Relaxed crystal structures

CsTiW3Si8N16 (P-6m2), relaxed in r2SCAN:
{"group": "P-6m2", "cell": {"a": 5.805, "c": 12.795}, "sites": [["Cs", "1a", 0, 0, 0], ["Ti", "1b", 0, 0, 0.5], ["W", "3k", 0.4994, 0.5006, 0.5], ["N", "6n", 0.1671, 0.8329, 0.4038], ["N", "2i", "2/3", "1/3", 0.4022], ["Si", "6n", 0.1671, 0.8329, 0.2712], ["Si", "2i", "2/3", "1/3", 0.2682], ["N", "6n", 0.8338, 0.1662, 0.2267], ["N", "2h", "1/3", "2/3", 0.2265]]}

CsTiTaW7Si18N36 (P-6m2), relaxed in r2SCAN:
{"group": "P-6m2", "cell": {"a": 8.716, "c": 12.986}, "sites": [["Cs", "1a", 0, 0, 0], ["Ti", "1b", 0, 0, 0.5], ["Ta", "1d", "1/3", "2/3", 0.5], ["W", "1f", "2/3", "1/3", 0.5], ["W", "6m", 0.3337, -0.0003, 0.5], ["N", "6n", 0.1121, 0.8879, 0.406], ["N", "6n", 0.4458, 0.5542, 0.4035], ["N", "6n", 0.778, 0.222, 0.4038], ["Si", "6n", 0.1115, 0.8885, 0.2744], ["Si", "6n", 0.4445, 0.5555, 0.271], ["Si", "6n", 0.7775, 0.2225, 0.2705], ["N", "6n", 0.2219, 0.7781, 0.232], ["N", "6n", 0.5557, 0.4443, 0.2312], ["N", "6n", 0.8894, 0.1106, 0.2322]]}

CsTa2W7Si18C2N34 (Amm2), relaxed in r2SCAN:
{"group": "Amm2", "cell": {"a": 13.039, "b": 8.743, "c": 15.141}, "sites": [["Cs", "2a", 0, 0, 0.003], ["Ta", "2b", 0.5, 0, 0.0008], ["Ta", "2b", 0.5, 0, 0.333], ["W", "2b", 0.5, 0, 0.6671], ["W", "4e", 0.5, 0.3339, 0.0009], ["W", "4e", 0.5, 0.3318, 0.3314], ["W", "4e", 0.5, 0.3318, 0.6667], ["N", "4c", 0.4048, 0, 0.1127], ["N", "4c", 0.4044, 0, 0.446], ["C", "4c", 0.405, 0, 0.7785], ["N", "8f", 0.4038, 0.3324, 0.1109], ["N", "8f", 0.4048, 0.3319, 0.4443], ["N", "8f", 0.4035, 0.3331, 0.7761], ["Si", "4c", 0.273, 0, 0.1117], ["Si", "4c", 0.2719, 0, 0.4445], ["Si", "4c", 0.268, 0, 0.7778], ["Si", "8f", 0.2708, 0.3337, 0.1117], ["Si", "8f", 0.2732, 0.3333, 0.4441], ["Si", "8f", 0.2709, 0.3329, 0.7773], ["N", "4c", 0.2321, 0, 0.2219], ["N", "4c", 0.2328, 0, 0.5557], ["N", "4c", 0.2289, 0, 0.8907], ["N", "8f", 0.2291, 0.332, 0.2217], ["N", "8f", 0.2326, 0.3339, 0.5554], ["N", "8f", 0.2332, 0.3332, 0.8889]]}

CsTiTa2W8Si22N44 (Pm), relaxed in r2SCAN:
{"group": "Pm", "cell": {"a": 7.697, "b": 13.006, "c": 10.485, "beta": 93.02}, "sites": [["Cs", "1a", -0.0001, 0, 0.0009], ["Ti", "1b", 0.0014, 0.5, 0.0002], ["Ta", "1b", 0.4554, 0.5, 0.3618], ["W", "1b", 0.363, 0.5, 0.0906], ["W", "1b", 0.7261, 0.5, 0.1807], ["W", "1b", 0.0918, 0.5, 0.2738], ["W", "1b", 0.8197, 0.5, 0.4527], ["W", "1b", 0.1768, 0.5, 0.5465], ["Ta", "1b", 0.5492, 0.5, 0.6394], ["W", "1b", 0.9116, 0.5, 0.727], ["W", "1b", 0.2714, 0.5, 0.8164], ["W", "1b", 0.6337, 0.5, 0.9116], ["N", "2c", 0.0611, 0.4058, 0.8476], ["N", "2c", 0.4226, 0.4042, 0.94], ["N", "2c", 0.7857, 0.4059, 0.0308], ["N", "2c", 0.1513, 0.406, 0.1214], ["N", "2c", 0.5157, 0.4037, 0.2098], ["N", "2c", 0.88, 0.4041, 0.3017], ["N", "2c", 0.2397, 0.4042, 0.3951], ["N", "2c", 0.6085, 0.4037, 0.4847], ["N", "2c", 0.9689, 0.4038, 0.5757], ["N", "2c", 0.3303, 0.4042, 0.6665], ["N", "2c", 0.7007, 0.4037, 0.7604], ["Si", "2c", 0.0608, 0.2741, 0.8483], ["Si", "2c", 0.4244, 0.2712, 0.9394], ["Si", "2c", 0.7876, 0.2741, 0.0303], ["Si", "2c", 0.1519, 0.2746, 0.1216], ["Si", "2c", 0.5153, 0.2711, 0.212], ["Si", "2c", 0.8787, 0.2709, 0.3031], ["Si", "2c", 0.2423, 0.2714, 0.3943], ["Si", "2c", 0.6064, 0.2716, 0.485], ["Si", "2c", 0.9692, 0.2702, 0.5759], ["Si", "2c", 0.3332, 0.2714, 0.6664], ["Si", "2c", 0.6976, 0.2712, 0.7579], ["N", "2c", 0.9398, 0.2323, 0.1508], ["N", "2c", 0.3025, 0.2329, 0.2421], ["N", "2c", 0.667, 0.2324, 0.3329], ["N", "2c", 0.0299, 0.2324, 0.4242], ["N", "2c", 0.3939, 0.233, 0.5152], ["N", "2c", 0.7578, 0.232, 0.6067], ["N", "2c", 0.1209, 0.2323, 0.6976], ["N", "2c", 0.4849, 0.2331, 0.7881], ["N", "2c", 0.8499, 0.2315, 0.8799], ["N", "2c", 0.2114, 0.2323, 0.97], ["N", "2c", 0.5763, 0.232, 0.0601]]}

CsTiVW7Si18N36 (P-6m2), relaxed in r2SCAN:
{"group": "P-6m2", "cell": {"a": 8.69, "c": 12.989}, "sites": [["Cs", "1a", 0, 0, 0], ["Ti", "1b", 0, 0, 0.5], ["V", "1d", "1/3", "2/3", 0.5], ["W", "1f", "2/3", "1/3", 0.5], ["W", "6m", 0.334, -0.0026, 0.5], ["N", "6n", 0.1126, 0.8874, 0.4061], ["N", "6n", 0.4426, 0.5574, 0.4057], ["N", "6n", 0.7783, 0.2217, 0.4044], ["Si", "6n", 0.1116, 0.8884, 0.2745], ["Si", "6n", 0.4439, 0.5561, 0.2729], ["Si", "6n", 0.7777, 0.2223, 0.2714], ["N", "6n", 0.222, 0.778, 0.2324], ["N", "6n", 0.5553, 0.4447, 0.2329], ["N", "6n", 0.8894, 0.1106, 0.2322]]}

CsTi2W8Si20N40 (Pm), relaxed in r2SCAN:
{"group": "Pm", "cell": {"a": 7.679, "b": 12.998, "c": 10.052, "beta": 109.1}, "sites": [["Cs", "1a", 0.0001, 0, 0.0015], ["Ti", "1b", 0.0001, 0.5, -0.0018], ["Ti", "1b", 0.0001, 0.5, 0.4981], ["W", "1b", 0.4017, 0.5, 0.1022], ["W", "1b", 0.7992, 0.5, 0.1985], ["W", "1b", 0.2009, 0.5, 0.299], ["W", "1b", 0.5986, 0.5, 0.4015], ["W", "1b", 0.4017, 0.5, 0.6023], ["W", "1b", 0.799, 0.5, 0.6981], ["W", "1b", 0.2011, 0.5, 0.7987], ["W", "1b", 0.5983, 0.5, 0.9014], ["N", "2c", 0, 0.4059, 0.8315], ["N", "2c", 0.399, 0.4042, 0.9341], ["N", "2c", 0.7981, 0.4058, 0.0331], ["N", "2c", 0.2017, 0.4058, 0.134], ["N", "2c", 0.6007, 0.4043, 0.2342], ["N", "2c", 0, 0.4054, 0.3309], ["N", "2c", 0.3993, 0.4043, 0.4339], ["N", "2c", 0.798, 0.4054, 0.5333], ["N", "2c", 0.2023, 0.4054, 0.6344], ["N", "2c", 0.6011, 0.4042, 0.7347], ["Si", "2c", 0, 0.2745, 0.8325], ["Si", "2c", 0.4, 0.2711, 0.9333], ["Si", "2c", 0.7999, 0.2743, 0.0334], ["Si", "2c", 0.2002, 0.2743, 0.1336], ["Si", "2c", 0.6004, 0.271, 0.2339], ["Si", "2c", 0, 0.2732, 0.3335], ["Si", "2c", 0.3998, 0.2709, 0.4337], ["Si", "2c", 0.8003, 0.2728, 0.5332], ["Si", "2c", 0.1997, 0.2728, 0.633], ["Si", "2c", 0.5999, 0.2709, 0.7333], ["N", "2c", 0, 0.2322, 0.1658], ["N", "2c", 0.3995, 0.2326, 0.2664], ["N", "2c", 0.8003, 0.233, 0.3666], ["N", "2c", 0.1997, 0.233, 0.4665], ["N", "2c", 0.6002, 0.2327, 0.5669], ["N", "2c", 0.0001, 0.233, 0.6669], ["N", "2c", 0.4, 0.2325, 0.7669], ["N", "2c", 0.801, 0.232, 0.8673], ["N", "2c", 0.1991, 0.2321, 0.9668], ["N", "2c", 0.6004, 0.2324, 0.0667]]}
